Relaxed surfaces of NaGe4Ir10Sc2Cs (P4/mmm)

Miller indices refer to the conventional cell with roughly a = 4.0 Å, c = 21.2 Å. A slab's termination, or an adsorbate's site, needn't be the most stable one. Unless it was free, the lattice is the bulk crystal's, which may come from another functional.

A (001) slab (2 Cs, 8 Ge, 20 Ir, 2 Na and 4 Sc atoms), relaxed in r2SCAN:
36
Lattice="5.6234 0 0 0 5.6234 0 0 0 37.4224" pbc="T T F"
Cs 2.812 0 8.499
Ge 0 0 10.618
Ge 2.812 2.812 10.618
Ir 1.403 1.409 12.078
Ir 4.221 1.409 12.078
Ir 1.403 4.214 12.078
Ir 4.221 4.214 12.078
Sc 0 0 13.994
Ir 2.812 0 13.983
Ir 0 2.812 13.994
Sc 2.812 2.812 13.994
Ir 1.407 1.405 15.909
Ir 4.216 1.405 15.909
Ir 1.407 4.219 15.909
Ir 4.216 4.219 15.909
Ge 0 0 17.346
Ge 2.812 2.812 17.346
Na 2.812 0 18.72
Na 0 2.812 18.703
Ge 0 0 20.077
Ge 2.812 2.812 20.077
Ir 1.405 1.407 21.513
Ir 4.219 1.407 21.513
Ir 1.405 4.216 21.513
Ir 4.219 4.216 21.513
Sc 0 0 23.428
Ir 2.812 0 23.428
Ir 0 2.812 23.439
Sc 2.812 2.812 23.428
Ir 1.409 1.403 25.345
Ir 4.214 1.403 25.345
Ir 1.409 4.221 25.345
Ir 4.214 4.221 25.345
Ge 0 0 26.805
Ge 2.812 2.812 26.805
Cs 0 2.812 28.923

A (101) slab (6 Cs, 24 Ge, 60 Ir, 6 Na and 12 Sc atoms), relaxed in r2SCAN:
108
Lattice="7.9526 0 0 0 21.4148 0 0 0 28.1015" pbc="T T F"
Na 1.988 0.132 7.92
Ge 0.003 13.346 8.265
Ge 3.973 13.346 8.265
Ir 0.009 2.574 8.808
Ir 3.967 2.574 8.808
Ir 1.988 14.154 9.223
Ir 5.964 14.159 9.205
Sc 3.979 16.228 9.222
Sc 7.95 16.228 9.222
Ir 1.988 4.157 9.292
Ir 5.964 4.17 9.273
Ir 0.006 5.845 9.521
Ir 3.971 5.845 9.521
Ge 4.006 19.382 9.497
Ge 7.922 19.382 9.497
Cs 1.988 10.246 9.798
Cs 5.964 10.271 9.794
Ir 1.988 18.205 9.909
Ir 5.964 18.16 9.986
Ge 4.013 0.528 10.191
Ge 7.916 0.528 10.191
Ir 1.988 1.897 10.608
Ir 5.964 1.949 10.614
Ir 3.982 13.959 10.949
Ir 7.946 13.959 10.949
Sc 0.006 3.812 11.159
Sc 3.97 3.812 11.159
Ir 1.988 15.846 11.231
Ir 5.964 15.823 11.242
Ir 1.988 5.734 11.418
Ir 5.964 5.733 11.412
Ge 3.98 7.226 11.562
Ge 7.949 7.226 11.562
Ir 0.021 17.657 11.619
Ir 3.955 17.657 11.619
Na 1.988 20.362 11.992
Na 5.964 20.362 12.006
Ir 0.003 1.494 12.52
Ir 3.973 1.494 12.52
Ge 0 12.073 12.511
Ge 3.977 12.073 12.511
Ir 1.988 13.524 12.822
Ir 5.964 13.519 12.84
Ir 1.988 3.426 12.999
Ir 5.964 3.434 13
Sc 0.001 15.412 13.22
Sc 3.976 15.412 13.22
Ir 3.98 5.389 13.323
Ir 7.949 5.389 13.323
Ir 1.988 17.314 13.598
Ir 5.964 17.317 13.581
Ge 0 18.685 13.833
Ge 3.976 18.685 13.833
Cs 1.988 9.233 14.051
Cs 5.964 9.228 14.051
Ge 0 21.191 14.269
Ge 3.976 21.191 14.269
Ir 1.988 1.145 14.52
Ir 5.964 1.148 14.504
Ir 0.004 13.073 14.779
Ir 3.972 13.073 14.779
Sc -0.001 3.049 14.882
Sc 3.977 3.049 14.882
Ir 1.988 15.028 15.101
Ir 5.964 15.036 15.102
Ir 1.988 4.943 15.261
Ir 5.964 4.937 15.28
Ge 0 6.389 15.591
Ge 3.976 6.389 15.591
Ir 3.979 16.967 15.581
Ir 7.949 16.967 15.581
Na 1.988 19.514 16.095
Na 5.964 19.515 16.11
Ir 3.997 0.805 16.483
Ir 7.932 0.805 16.483
Ge 0.004 11.236 16.539
Ge 3.973 11.236 16.539
Ir 1.988 12.729 16.69
Ir 5.964 12.727 16.683
Ir 1.988 2.638 16.859
Ir 5.964 2.616 16.871
Sc 3.982 14.65 16.943
Sc 7.946 14.65 16.943
Ir 0.006 4.502 17.153
Ir 3.97 4.502 17.153
Ir 1.988 16.513 17.488
Ir 5.964 16.565 17.494
Ge 0.037 17.934 17.91
Ge 3.939 17.934 17.91
Ir 1.988 0.301 18.115
Ir 5.964 0.256 18.192
Cs 1.988 8.19 18.307
Cs 5.964 8.216 18.303
Ir 3.982 12.617 18.581
Ir 7.947 12.617 18.581
Ge 0.03 20.495 18.604
Ge 3.946 20.495 18.604
Ir 1.988 14.292 18.829
Ir 5.964 14.304 18.809
Sc 0.003 2.234 18.88
Sc 3.973 2.234 18.88
Ir 1.988 4.303 18.896
Ir 5.964 4.308 18.879
Ir 3.985 15.888 19.293
Ir 7.944 15.888 19.293
Ge 3.98 5.116 19.837
Ge 7.949 5.116 19.837
Na 5.964 18.33 20.181

A (113) slab (4 Cs, 16 Ge, 40 Ir, 4 Na and 8 Sc atoms), relaxed in r2SCAN with the first 28 atoms held:
72
Lattice="5.6234 0 0 2.8117 22.6701 0 0 0 26.559" pbc="T T F"
Ge 2.812 21.852 11.31
Ir 2.812 15.146 11.651
Sc 5.623 15.148 11.653
Ir 1.406 4.592 11.965
Ir 4.218 4.592 11.965
Cs 5.623 8.72 12.105
Ir 4.218 12.848 12.245
Ir 7.029 12.848 12.245
Ir 2.812 2.294 12.558
Sc 5.623 2.291 12.557
Ge 5.623 18.258 12.899
Ge 2.812 10.977 13.01
Ir 4.218 22.661 13.149
Ir 7.029 22.661 13.149
Na 2.812 19.532 13.41
Ir 4.218 16.402 13.67
Ir 7.029 16.402 13.67
Ge 5.623 5.416 13.81
Ge 5.623 20.805 13.92
Sc 2.812 14.102 14.262
Ir 5.623 14.099 14.261
Ir 1.406 3.546 14.574
Ir 4.218 3.546 14.574
Cs 2.812 7.673 14.715
Ir 4.218 11.801 14.855
Ir 7.029 11.801 14.855
Sc 2.812 1.245 15.167
Ir 5.623 1.248 15.168
Ge 5.623 6.841 8.225
Na 2.812 21.911 8.186
Ir 4.311 18.399 8.615
Ir 6.936 18.399 8.615
Ge 2.812 0.4 8.74
Cs 2.812 10.01 8.853
Sc 2.812 16.229 8.854
Ir 5.623 16.167 9.224
Ir 1.529 5.616 9.519
Ir 4.095 5.616 9.519
Ir 4.179 13.979 9.709
Ir 7.067 13.979 9.709
Sc 2.812 3.248 9.841
Ir 5.623 3.348 10.096
Ge 2.812 19.401 10.214
Ge 5.623 12.065 10.323
Ir 1.368 1.069 10.496
Ir 4.256 1.069 10.496
Na 5.623 20.6 10.685
Ir 4.173 17.463 11.065
Ir 7.073 17.463 11.065
Ge 2.812 6.573 11.385
Ge 5.623 9.815 15.429
Ge 2.812 17.224 15.558
Ir 4.171 21.605 15.76
Ir 7.075 21.605 15.76
Na 5.623 18.471 16.184
Ir 4.176 15.308 16.294
Ir 7.071 15.308 16.294
Ge 2.812 4.347 16.486
Ge 2.812 19.663 16.643
Ir 2.812 13.037 16.727
Sc 5.623 13.145 16.986
Ir 1.365 2.436 17.104
Ir 4.259 2.436 17.104
Ir 4.34 10.77 17.294
Ir 6.907 10.77 17.294
Ir 2.812 0.252 17.592
Sc 5.623 0.197 17.962
Cs 5.623 6.394 17.994
Ge 5.623 15.996 18.043
Ir 4.306 20.715 18.215
Ir 6.941 20.715 18.215
Ge 2.812 9.553 18.596

A (213) slab (6 Cs, 24 Ge, 60 Ir, 6 Na and 12 Sc atoms), relaxed in r2SCAN with the first 40 atoms held:
108
Lattice="8.8913 0 0 -1.7783 21.7082 0 0 0 26.6431" pbc="T T F"
Sc 3.557 6.326 11.431
Ir 7.113 16.367 11.637
Ir 0.889 20.298 11.558
Na 0.889 1.53 11.73
Ir 1.778 8.4 11.823
Ir 8.002 4.47 11.902
Sc 5.335 18.442 12.029
Ge 3.557 3.078 12.255
Ir 6.224 6.547 12.293
Ge 0 10.026 12.328
Ir 3.557 20.516 12.42
Ir 0.889 16.585 12.499
Cs 2.667 12.602 12.592
Ir 4.446 8.619 12.684
Ir 1.778 4.688 12.764
Ge 3.557 0.418 12.929
Ge 5.335 15.178 12.856
Ir -0.889 18.657 12.891
Sc 0 6.763 13.155
Ir 6.224 20.735 13.282
Ir 3.557 16.804 13.361
Na 6.224 1.967 13.454
Ir 7.113 8.837 13.546
Ir 4.446 4.907 13.626
Sc 1.778 18.879 13.752
Ge 0 3.515 13.978
Ir 2.667 6.984 14.016
Ge 5.335 10.463 14.051
Ir 0 20.953 14.144
Ir 6.224 17.022 14.223
Cs -0.889 13.039 14.316
Ir 0.889 9.056 14.408
Ir 7.113 5.125 14.487
Ge 1.778 15.615 14.58
Ir 4.446 19.094 14.615
Ge 0 0.855 14.653
Sc 5.335 7.2 14.879
Ir 2.667 21.172 15.006
Ir 0 17.241 15.085
Na 2.667 2.404 15.177
Na 7.969 0.508 8.27
Ir 5.456 15.721 8.406
Cs 1.155 11.354 8.499
Sc 3.469 17.51 8.59
Ir 6.284 3.692 8.668
Ir 0.262 7.708 8.713
Ge 7.061 8.883 8.727
Ge 1.749 2.231 8.752
Ir 4.454 5.572 9.095
Ge 3.486 14.521 9.071
Ir 2.081 19.89 9.241
Ir 2.726 7.519 9.299
Ir -0.921 15.803 9.277
Ge 0.034 21.189 9.372
Ir 0.007 3.689 9.461
Sc 7.274 5.948 9.458
Ir 6.179 17.85 9.63
Na 4.445 1.181 9.812
Ir 4.508 19.797 9.865
Ir 5.354 7.852 10.022
Ir 1.677 15.88 9.95
Sc 0.111 18.111 10.02
Ir 2.645 3.962 10.124
Ge 3.566 9.506 10.511
Cs 6.17 12.165 10.45
Ge 7.126 2.524 10.606
Ir 0.888 6.017 10.613
Ir 7.139 20.105 10.617
Ir 4.395 16.151 10.778
Ir 7.993 8.166 10.992
Ir 5.382 4.211 11.056
Ge -0.031 14.651 11.236
Ir 2.657 18.177 11.173
Ge 5.336 21.695 11.192
Ir 0.92 5.32 15.318
Ir 3.542 9.259 15.251
Sc 7.106 19.33 15.345
Ge 5.314 3.939 15.75
Ir 8.005 7.458 15.723
Ge 1.807 10.977 15.686
Ir 5.275 21.446 15.848
Ir 2.608 17.478 15.978
Ir 6.214 9.516 16.203
Ir 3.536 5.554 16.256
Ir 0.881 19.55 16.253
Ge 5.279 1.398 16.373
Cs 4.51 13.44 16.356
Ge 7.126 16.115 16.398
Ir 5.347 17.784 16.838
Ir -0.891 21.675 16.777
Sc 1.641 7.469 16.878
Ir 6.17 5.868 17.015
Ir 0.087 9.721 16.954
Na 7.959 2.733 17.192
Ir 4.462 7.829 17.256
Sc 3.412 19.676 17.32
Ir 3.512 0.14 17.427
Ge 1.809 4.447 17.532
Ir -0.917 18.178 17.504
Ir -0.272 5.719 17.65
Ir 2.622 9.739 17.618
Ge 7.205 11.128 17.636
Ir 6.192 20.033 17.769
Ge 3.632 16.643 17.955
Ge 1.86 1.698 18.109
Sc 7.185 8.064 18.215
Ir 6.157 0.148 18.257
Cs 0.665 14.279 18.34

A (213) slab (6 Cs, 24 Ge, 60 Ir, 6 Na and 12 Sc atoms), relaxed in r2SCAN with the first 42 atoms held:
108
Lattice="8.8913 0 0 -1.7783 21.7082 0 0 0 26.6298" pbc="T T F"
Sc 3.557 6.326 11.339
Ir 7.113 16.367 11.545
Ir 0.889 20.298 11.466
Na 0.889 1.53 11.637
Ir 1.778 8.4 11.73
Ir 8.002 4.47 11.809
Sc 5.335 18.442 11.936
Ge 3.557 3.078 12.162
Ir 6.224 6.547 12.2
Ge 0 10.026 12.235
Ir 3.557 20.516 12.327
Ir 0.889 16.585 12.407
Cs 2.667 12.602 12.499
Ir 4.446 8.619 12.592
Ir 1.778 4.688 12.671
Ge 3.557 0.418 12.837
Ge 5.335 15.178 12.764
Ir -0.889 18.657 12.799
Sc 0 6.763 13.063
Ir 6.224 20.735 13.189
Ir 3.557 16.804 13.269
Na 6.224 1.967 13.361
Ir 4.446 4.907 13.533
Ir 7.113 8.837 13.454
Sc 1.778 18.879 13.66
Ge 0 3.515 13.886
Ir 2.667 6.984 13.924
Ge 5.335 10.463 13.959
Ir 6.224 17.022 14.13
Ir 0 20.953 14.051
Cs -0.889 13.039 14.223
Ir 0.889 9.056 14.316
Ir 7.113 5.125 14.395
Ge 1.778 15.615 14.487
Ir 4.446 19.094 14.522
Ge 0 0.855 14.56
Sc 5.335 7.2 14.786
Ir 2.667 21.172 14.913
Ir 0 17.241 14.992
Na 2.667 2.404 15.085
Ir 3.557 9.274 15.177
Ir 0.889 5.344 15.257
Na 7.964 0.502 8.178
Cs 1.151 11.337 8.434
Ir 6.28 3.69 8.577
Ir 0.262 7.71 8.622
Ge 7.06 8.88 8.629
Sc 3.492 17.567 8.596
Ge 1.746 2.227 8.661
Ir 4.453 5.57 9.004
Ir 2.088 19.902 9.131
Ir 2.726 7.518 9.207
Ge 3.473 14.509 9.185
Ir -0.841 15.903 9.186
Ge 0.032 21.179 9.269
Ir 0.005 3.688 9.37
Sc 7.274 5.947 9.362
Ir 6.207 17.824 9.555
Na 4.442 1.178 9.723
Ir 4.521 19.799 9.773
Ir 5.353 7.851 9.929
Ir 1.694 15.916 9.853
Sc 0.136 18.164 9.936
Ir 2.644 3.958 10.034
Ge 3.566 9.505 10.42
Cs 6.187 12.119 10.428
Ge 7.125 2.524 10.515
Ir 0.887 6.018 10.521
Ir 7.144 20.114 10.526
Ir 4.463 16.124 10.608
Ir 7.99 8.166 10.899
Ir 5.382 4.211 10.966
Ge -0.029 14.668 11.124
Ir 2.67 18.181 11.089
Ge 5.337 21.699 11.103
Sc 7.116 19.327 15.255
Ir 8 7.465 15.638
Ge 1.807 10.978 15.594
Ge 5.31 3.95 15.658
Ir 5.27 21.445 15.746
Ir 2.684 17.469 15.818
Ir 6.21 9.52 16.114
Ir 3.525 5.56 16.162
Ir 0.893 19.598 16.181
Ge 5.295 1.416 16.257
Cs 4.483 13.515 16.294
Ge 7.106 16.13 16.3
Ir -0.864 21.678 16.681
Sc 1.642 7.484 16.793
Ir 5.329 17.8 16.775
Ir 6.166 5.872 16.925
Ir 0.083 9.729 16.863
Na 7.962 2.754 17.103
Ir 4.462 7.832 17.17
Ir 3.528 0.191 17.327
Sc 3.384 19.674 17.367
Ge 1.802 4.465 17.456
Ir 2.618 9.747 17.534
Ge 7.2 11.139 17.536
Ir -0.949 18.144 17.475
Ir -0.284 5.738 17.585
Ir 6.232 20.069 17.665
Ge 1.86 1.726 18.018
Ir 6.174 0.186 18.15
Sc 7.18 8.079 18.131
Ge 3.621 16.758 18.069
Ir 1.501 17.903 18.092
Cs 0.623 14.305 18.306

A (102) slab (3 Cs, 12 Ge, 30 Ir, 3 Na and 6 Sc atoms), relaxed in r2SCAN:
54
Lattice="3.9763 0 0 0 22.4951 0 0 0 28.5121" pbc="T T F"
Ir 0 13.302 8.348
Ge 0 21.694 8.87
Ir 1.988 14.828 9.083
Ge 0 11.011 9.239
Ir 0 16.392 9.556
Ir 1.988 12.321 9.977
Na 1.988 19.116 10.006
Ir 1.988 22.218 9.988
Cs 1.988 8.024 10.175
Sc 0 1.808 10.444
Sc 0 14.032 10.835
Ge 0 4.691 11.288
Ir 1.988 15.895 11.442
Ir 1.988 3.462 11.578
Ir 0 21.677 11.616
Ir 0 11.515 11.729
Ge 0 17.219 11.862
Ir 1.988 0.93 12.333
Ir 1.988 13.307 12.581
Ge 0 19.554 12.802
Ge 0 9.385 13.008
Ir 0 2.636 13.145
Ir 0 15.155 13.289
Ir 1.988 20.836 13.391
Ir 1.988 10.758 13.56
Sc 0 0.133 14.176
Cs 1.988 6.327 14.256
Sc 0 12.522 14.337
Na 1.988 17.575 14.256
Ir 1.988 1.897 14.952
Ir 1.988 14.314 15.121
Ir 0 19.995 15.223
Ir 0 10.019 15.368
Ge 0 3.27 15.505
Ge 0 15.596 15.71
Ir 1.988 21.843 15.931
Ir 1.988 11.725 16.179
Ge 0 17.931 16.65
Ir 0 1.14 16.783
Ir 1.988 9.193 16.934
Ir 0 13.473 16.897
Ir 1.988 19.255 17.07
Ge 0 7.964 17.224
Sc 0 21.118 17.677
Sc 0 10.847 18.068
Cs 1.988 4.631 18.337
Ir 1.988 0.334 18.535
Ir 1.988 12.932 18.524
Na 1.988 16.034 18.507
Ir 0 18.758 18.956
Ge 0 1.644 19.273
Ir 1.988 20.322 19.43
Ge 0 13.456 19.642
Ir 0 21.848 20.164

A (110) slab (4 Cs, 16 Ge, 40 Ir, 4 Na and 8 Sc atoms), relaxed in r2SCAN with the first 28 atoms held:
72
Lattice="5.6234 0 0 0 21.0424 0 0 0 27.6267" pbc="T T F"
Na 2.812 0 12.408
Ge 0 1.372 12.408
Sc 0 4.722 12.408
Ir 2.812 4.725 12.408
Ge 0 8.089 12.408
Cs 2.812 10.521 12.408
Ge 0 12.953 12.408
Sc 0 16.32 12.408
Ir 2.812 16.317 12.408
Ge 0 19.67 12.408
Ir 1.406 2.808 13.813
Ir 4.218 2.808 13.813
Ir 1.406 6.637 13.813
Ir 4.218 6.637 13.813
Ir 1.406 14.405 13.813
Ir 4.218 14.405 13.813
Ir 1.406 18.235 13.813
Ir 4.218 18.235 13.813
Na 0 0 15.219
Ge 2.812 1.372 15.219
Ir 0 4.725 15.219
Sc 2.812 4.722 15.219
Ge 2.812 8.089 15.219
Cs 0 10.521 15.219
Ge 2.812 12.953 15.219
Ir 0 16.317 15.219
Sc 2.812 16.32 15.219
Ge 2.812 19.67 15.219
Ir 1.338 6.573 8.42
Ir 4.285 6.573 8.42
Cs 0 10.531 8.967
Na 0 0.018 9.527
Sc 2.812 4.658 9.472
Ge 2.812 8.164 9.523
Ge 2.812 19.552 9.539
Ge 2.812 1.513 9.572
Ge 2.812 13.107 9.579
Sc 2.812 16.33 9.626
Ir 0 4.743 9.798
Ir 0 16.318 9.851
Ir 1.399 18.262 10.935
Ir 4.225 18.262 10.935
Ir 1.38 2.797 10.959
Ir 4.243 2.797 10.959
Ir 1.455 6.639 11.017
Ir 4.169 6.639 11.017
Ir 1.397 14.403 10.951
Ir 4.226 14.403 10.951
Ir 1.366 2.793 16.625
Ir 4.257 2.793 16.625
Ir 1.385 14.42 16.593
Ir 4.238 14.42 16.593
Ir 1.382 18.244 16.612
Ir 4.241 18.244 16.612
Ir 1.44 6.618 16.66
Ir 4.184 6.618 16.66
Ir 2.812 4.699 17.851
Ge 0 7.88 18.044
Ge 0 12.865 18.035
Ir 2.812 16.321 17.956
Ge 0 1.336 18.133
Sc 0 4.767 18.136
Ge 0 19.729 18.093
Sc 0 16.324 18.259
Na 2.812 0.02 18.406
Cs 2.812 10.486 18.681
Ir 1.502 2.866 19.246
Ir 4.121 2.866 19.246
Ir 1.491 14.374 19.203
Ir 4.133 14.374 19.203
Ir 1.514 18.261 19.245
Ir 4.109 18.261 19.245

A (101) slab (3 Cs, 12 Ge, 30 Ir, 3 Na and 6 Sc atoms), relaxed in r2SCAN with the first 18 atoms held:
54
Lattice="3.9763 0 0 0 21.4148 0 0 0 27.6499" pbc="T T F"
Na 1.988 20.307 12.097
Ge 0 11.99 12.549
Ir 0 1.651 12.619
Ir 1.988 13.416 12.818
Ir 1.988 3.536 12.975
Sc 0 15.298 13.174
Ir 0 5.415 13.33
Ir 1.988 17.179 13.529
Ge 0 18.59 13.796
Cs 1.988 9.231 14.051
Ge 0 21.287 14.306
Ir 1.988 1.282 14.572
Ir 0 13.047 14.772
Sc 0 3.164 14.928
Ir 1.988 14.926 15.127
Ir 1.988 5.045 15.283
Ir 0 16.81 15.483
Ge 0 6.472 15.553
Na 1.988 0.094 8.08
Ge 0 13.278 8.204
Ir 0 2.498 8.833
Ir 1.988 4.133 9.239
Ir 1.988 14.036 9.183
Sc 0 16.145 9.223
Ir 0 5.845 9.473
Ge 0 19.364 9.575
Cs 1.988 10.184 9.792
Ir 1.988 18.134 9.927
Ge 0 0.536 10.363
Ir 1.988 1.951 10.66
Ir 0 13.841 10.915
Sc 0 3.867 11.13
Ir 1.988 15.734 11.183
Ir 1.988 5.768 11.365
Ge 0 7.232 11.523
Ir 0 17.556 11.588
Na 1.988 19.491 16.07
Ir 0 0.915 16.506
Ge 0 11.187 16.529
Ir 1.988 12.662 16.706
Ir 1.988 2.74 16.915
Sc 0 14.582 16.968
Ir 0 4.621 17.185
Ir 1.988 16.481 17.44
Ge 0 17.882 17.847
Ir 1.988 0.33 18.116
Cs 1.988 8.282 18.324
Ge 0 20.511 18.539
Ir 0 12.541 18.594
Ir 1.988 14.246 18.821
Sc 0 2.313 18.883
Ir 1.988 4.419 18.923
Ir 0 15.858 19.256
Ge 0 5.176 19.902

A (203) slab (6 Cs, 24 Ge, 60 Ir, 6 Na and 12 Sc atoms), relaxed in r2SCAN with the first 49 atoms held:
108
Lattice="3.9763 0 0 0 43.7428 0 0 0 29.9601" pbc="T T F"
Ir 1.988 14.072 12.537
Sc 0 35.946 12.538
Ir 1.988 21.862 12.679
Ir 0 43.733 12.679
Cs 1.988 29.825 12.869
Ir 0 15.917 13.06
Ir 1.988 37.788 13.06
Ir 1.988 1.835 13.201
Sc 0 23.704 13.201
Ge 0 10.294 13.533
Ge 0 39.17 13.451
Ir 0 3.675 13.723
Ir 1.988 25.546 13.723
Na 1.988 18.618 13.826
Ir 1.988 11.69 13.928
Ir 0 33.562 13.928
Ge 0 26.943 14.119
Ge 0 41.81 14.2
Ir 1.988 35.401 14.45
Sc 0 13.533 14.451
Ir 0 21.32 14.591
Ir 1.988 43.191 14.591
Cs 1.988 7.412 14.782
Ir 1.988 15.375 14.973
Ir 0 37.246 14.973
Sc 0 1.29 15.113
Ir 1.988 23.164 15.114
Ge 0 16.756 15.364
Ge 0 31.623 15.445
Ir 1.988 3.133 15.636
Ir 0 25.004 15.636
Na 1.988 39.948 15.738
Ir 0 11.148 15.841
Ir 1.988 33.019 15.841
Ge 0 4.53 16.032
Ge 0 19.396 16.113
Ir 1.988 12.988 16.363
Sc 0 34.862 16.363
Ir 1.988 20.777 16.504
Ir 0 42.649 16.504
Cs 1.988 28.741 16.695
Ir 0 14.833 16.886
Ir 1.988 36.704 16.886
Ir 1.988 0.751 17.027
Sc 0 22.619 17.026
Ge 0 38.085 17.277
Ge 0 9.209 17.358
Ir 0 2.591 17.549
Ir 1.988 24.462 17.549
Ir 0 13.693 8.356
Ir 1.988 15.294 8.942
Ir 0 16.916 9.301
Ge 0 11.502 9.496
Na 1.988 19.78 9.766
Ge 0 43.429 9.96
Ir 1.988 12.848 10.083
Ir 0 34.837 10.257
Cs 1.988 8.689 10.708
Sc 0 14.627 10.747
Ir 1.988 36.524 10.781
Ir 0 22.541 10.861
Ir 1.988 0.323 11.016
Sc 0 2.457 11.207
Ir 1.988 16.565 11.189
Ir 0 38.185 11.179
Ir 1.988 24.154 11.409
Ge 0 17.942 11.541
Ge 0 32.72 11.526
Na 1.988 41.013 11.53
Ge 0 5.473 11.714
Ir 0 25.875 11.867
Ir 0 12.207 11.953
Ir 1.988 34.117 12.024
Ir 1.988 4.265 12.119
Ge 0 20.49 12.23
Ir 1.988 10.539 17.469
Ir 0 32.513 17.72
Na 1.988 17.474 17.758
Ge 0 25.851 17.98
Ge 0 40.641 18.047
Sc 0 12.448 18.347
Ir 1.988 34.305 18.308
Ir 0 20.214 18.404
Ir 1.988 42.022 18.386
Ir 1.988 14.552 18.561
Sc 0 0.204 18.823
Cs 1.988 6.171 18.824
Ir 0 36.142 18.766
Ir 1.988 22.013 18.963
Ir 1.988 31.871 19.341
Ir 0 23.85 19.413
Ir 1.988 2.002 19.455
Ge 0 15.498 19.492
Ge 0 30.67 19.749
Ge 0 3.363 20.003
Ir 1.988 19.526 19.964
Na 1.988 38.873 20
Ge 0 18.232 20.253
Sc 0 33.678 20.269
Ir 0 41.694 20.28
Ir 1.988 35.815 20.462
Ir 1.988 43.324 20.628
Cs 1.988 27.278 20.821
Sc 0 21.397 20.923
Ir 1.988 23.466 21.132
Ir 0 1.201 21.19
Ge 0 36.463 21.501
Ge 0 24.154 22.172

A (113) slab (4 Cs, 16 Ge, 40 Ir, 4 Na and 8 Sc atoms), relaxed in r2SCAN with the first 28 atoms held:
72
Lattice="5.6234 0 0 2.8117 22.6701 0 0 0 27.7298" pbc="T T F"
Ge 2.812 19.759 11.821
Ir 2.812 13.053 12.162
Sc 5.623 13.056 12.163
Ir 1.406 2.499 12.475
Ir 4.218 2.499 12.475
Cs 5.623 6.627 12.615
Ir 1.406 10.755 12.755
Ir 4.218 10.755 12.755
Ir 2.812 0.201 13.069
Sc 5.623 0.199 13.067
Ge 5.623 16.166 13.41
Ge 2.812 8.885 13.52
Ir 4.218 20.569 13.66
Ir 7.029 20.569 13.66
Na 2.812 17.439 13.92
Ir 4.218 14.31 14.18
Ir 7.029 14.31 14.18
Ge 5.623 3.324 14.32
Ge 5.623 18.713 14.431
Sc 2.812 12.01 14.773
Ir 5.623 12.007 14.772
Ir 1.406 1.453 15.085
Ir 4.218 1.453 15.085
Cs 2.812 5.581 15.225
Ir 1.406 9.709 15.365
Ir 4.218 9.709 15.365
Ir 2.812 21.825 15.678
Sc 5.623 21.823 15.677
Ge 5.623 18.101 8.079
Ge 2.812 11.284 8.337
Na 2.812 19.502 8.405
Ir 4.11 22.49 8.621
Ir 7.137 22.49 8.621
Ir 4.208 16.487 9.137
Ir 7.039 16.487 9.137
Ge 5.623 20.664 9.118
Sc 2.812 14.115 9.448
Cs 2.812 7.844 9.597
Ir 5.623 14.174 9.714
Ir 1.31 3.486 10.059
Ir 4.314 3.486 10.059
Ir 4.246 11.898 10.116
Ir 7 11.898 10.116
Sc 2.812 1.332 10.202
Ir 5.623 1.196 10.501
Ge 5.623 9.97 10.863
Ge 2.812 17.327 10.897
Ir 4.252 21.588 11.064
Ir 6.994 21.588 11.064
Na 5.623 18.501 11.3
Ir 4.189 15.38 11.583
Ir 7.058 15.38 11.583
Ge 2.812 4.449 11.697
Ge 2.812 15.116 16.101
Ge 5.623 7.756 16.19
Ir 4.218 19.476 16.312
Ir 7.029 19.476 16.312
Ir 4.27 13.219 16.71
Ir 6.977 13.219 16.71
Na 5.623 16.317 16.75
Ge 2.812 2.268 16.95
Ge 2.812 17.742 17.134
Ir 2.812 11.043 17.205
Sc 5.623 10.957 17.571
Ir 1.41 0.366 17.725
Ir 4.213 0.366 17.725
Ir 1.48 8.813 17.804
Ir 4.143 8.813 17.804
Ir 5.623 20.854 18.045
Cs 5.623 4.396 18.216
Sc 2.812 20.749 18.271
Ge 5.623 0.994 19.515
